Relaxed structures: bilayer NbNi2Te3

The layers stand free in vacuum.

One layer alone (2 Nb, 4 Ni and 6 Te atoms), relaxed in r2SCAN+rVV10:
12
Lattice="3.7011 0 0 0 10.6723 0 0 0 25.92" pbc="T T F"
Te 0.925 1.124 14.54
Te 2.776 4.625 14.504
Te 0.925 8.172 14.751
Ni 0.925 3.406 15.712
Nb 0.925 5.954 16.321
Ni 2.776 8.151 16.445
Ni 0.925 10.101 16.433
Nb 2.776 1.624 16.556
Ni 2.776 4.172 17.164
Te 2.776 10.078 18.127
Te 2.776 6.455 18.337
Te 0.925 2.954 18.373
